Relaxed structures: Ama2 Sr2SnS4(010) on Fm-3m PbS(110)

1 cell of Sr2SnS4(010) on 3 of PbS(110), with [001] along [1-1-2]; the film is strained by +3.0% and +0.1% in the plane and −1.2% along its normal. The learned potential PET-MAD placed the film on the substrate, for up to three pairs of terminations. DFT then relaxed up to 6 Å on each side of the interface, with the rest of the substrate held and the rest of the film rigid, and the same atoms of each slab alone.

The interface (33 Pb, 65 S, 8 Sn and 16 Sr atoms), relaxed in r2SCAN+rVV10:
122
Lattice="4.2033 5.9444 0 -8.4066 5.9444 0 0 0 56" pbc="T T F"
Pb 0.002 0.223 6.831
Pb -4.202 6.167 6.831
Pb 0.002 6.167 6.831
S -0.003 2.885 6.906
S -4.206 8.829 6.906
S -0.003 8.829 6.906
Pb -2.104 3.016 8.749
Pb 2.099 3.016 8.749
S -6.305 5.978 8.681
S -2.101 5.978 8.681
S 2.102 5.978 8.681
Pb -2.104 8.96 8.749
Pb -0.002 0.081 11.051
S 0.002 2.871 11.079
Pb -4.205 6.025 11.051
Pb -0.002 6.025 11.051
S -4.201 8.815 11.079
S 0.002 8.815 11.079
Pb -2.102 2.972 13.074
Pb 2.102 2.972 13.074
S -6.305 5.944 13.074
S -2.102 5.944 13.074
S 2.102 5.944 13.074
Pb -2.102 8.917 13.074
Pb 0 0 15.176
S -4.203 2.972 15.176
S 0 2.972 15.176
Pb -4.203 5.944 15.176
Pb 0 5.944 15.176
S -4.203 8.917 15.176
Pb -2.102 2.972 17.278
Pb 2.102 2.972 17.278
S -6.305 5.944 17.278
S -2.102 5.944 17.278
S 2.102 5.944 17.278
Pb -2.102 8.917 17.278
Pb 0 0 19.379
S -4.203 2.972 19.379
S 0 2.972 19.379
Pb -4.203 5.944 19.379
Pb 0 5.944 19.379
S -4.203 8.917 19.379
Pb -2.102 2.972 21.481
Pb 2.102 2.972 21.481
S -6.305 5.944 21.481
S -2.102 5.944 21.481
S 2.102 5.944 21.481
Pb -2.102 8.917 21.481
S 0.014 2.948 23.542
Pb 0.056 5.945 23.525
Pb -4.201 5.982 23.494
S -4.186 8.873 23.489
S -4.21 2.979 23.594
Pb -8.39 5.951 23.584
S 2.084 5.937 25.468
Pb -2.074 2.981 25.745
Pb -2.064 8.954 25.739
Pb -6.281 8.889 25.774
S -6.348 5.922 25.97
S -2.083 5.933 25.957
Pb -0.117 0.138 27.717
S 0.119 2.941 27.744
Pb 0.132 5.967 27.667
S 0.005 8.837 27.65
S -4.288 8.822 27.907
Pb -4.014 6.003 27.963
S -1.616 6.335 29.818
Sr -1.995 9.197 29.779
Sr 1.87 2.803 30.242
S -7.194 5.94 30.176
S -0.894 2.769 31.653
Sn -2 4.872 31.662
S -4.358 4.488 31.786
S 1.831 5.189 31.927
S -3.909 8.603 31.917
Sn -4.199 10.976 32.145
Sr 0.706 7.75 32.705
S -1.397 6.024 33.681
S -7.414 6.323 33.87
Sr -4.338 6.348 34.293
Sr 0.169 3.452 34.438
S -3.009 3.466 35.115
S -5.45 8.935 35.169
Sr -3.942 11.037 36.421
S 0.994 5.72 36.786
S -2.219 7.982 36.79
Sn 0.19 7.991 36.756
S -0.118 2.035 37.267
S -5.309 5.722 37.271
Sn -6.116 7.992 37.301
Sr -1.844 5.093 37.634
S -3.348 2.99 38.889
S -5.108 9.411 38.942
Sr 2.204 6.38 39.577
Sr -2.001 9.354 39.58
S -0.907 6.438 40.215
S -7.552 5.963 40.269
Sr -6.043 8.065 41.521
S -1.107 2.748 41.886
S -4.321 5.01 41.89
Sn -1.911 5.019 41.856
S 1.984 5.007 42.367
S -3.207 8.694 42.371
Sn -4.014 10.964 42.401
Sr 0.258 8.066 42.734
S -1.246 5.962 43.989
S -7.21 6.438 44.042
Sr -4.076 6.557 44.589
Sr 0.06 3.388 44.716
S -5.48 9.102 45.33
S -3.055 3.397 45.362
Sr -3.435 10.761 46.596
S -2.33 7.992 46.8
Sn 0.022 7.986 47.017
S 0.594 5.631 47.094
S 0.072 1.863 47.48
S -5.093 5.923 47.452
Sn -5.936 8.176 47.52
Sr -2.282 5.109 47.71
S -4.954 9.67 49.081
S -3.436 2.839 49.177
Sr 2.401 6.41 49.16

The strained slab of Ama2 Sr2SnS4(010) alone (32 S, 8 Sn and 16 Sr atoms), relaxed in r2SCAN+rVV10:
56
Lattice="4.2033 5.9444 0 -8.4066 5.9444 0 0 0 33.6" pbc="T T F"
S -7.649 5.808 7.202
Sr -1.813 9.379 7.217
S -0.761 6.695 7.297
Sr -6.495 8.08 8.664
S -0.901 2.947 8.928
S -4.141 4.829 8.898
Sn -1.743 5.201 8.857
S -3.619 8.599 9.283
Sn -4.19 10.956 9.362
S 1.866 5.019 9.576
Sr 0.757 7.787 9.781
S -1.286 6.127 11.048
S -7.265 6.367 11.014
Sr -4.153 6.356 11.657
Sr 0.12 3.582 11.787
S -3.015 3.463 12.336
S -5.456 8.932 12.391
Sr -3.948 11.034 13.643
S 0.989 5.717 14.008
S -2.225 7.979 14.011
Sn 0.184 7.988 13.978
S -0.124 2.032 14.489
S -5.314 5.719 14.493
Sn -6.122 7.989 14.522
Sr -1.849 5.09 14.856
S -3.354 2.987 16.11
S -5.114 9.408 16.163
Sr 2.198 6.377 16.799
Sr -2.007 9.351 16.802
S -0.913 6.435 17.436
S -7.558 5.96 17.491
Sr -6.049 8.062 18.743
S -1.113 2.745 19.108
S -4.327 5.007 19.111
Sn -1.917 5.016 19.078
S 1.978 5.004 19.589
S -3.213 8.691 19.593
Sn -4.02 10.961 19.622
Sr 0.252 8.063 19.956
S -1.252 5.96 21.21
S -7.216 6.436 21.263
Sr -4.082 6.555 21.811
Sr 0.055 3.385 21.938
S -3.061 3.394 22.584
S -5.486 9.099 22.552
Sr -3.441 10.758 23.817
S -2.336 7.989 24.022
Sn 0.016 7.983 24.239
S 0.588 5.628 24.316
S 0.066 1.861 24.701
S -5.098 5.92 24.674
Sn -5.942 8.173 24.741
Sr -2.288 5.106 24.932
S -4.96 9.667 26.302
S -3.442 2.836 26.398
Sr 2.395 6.407 26.381
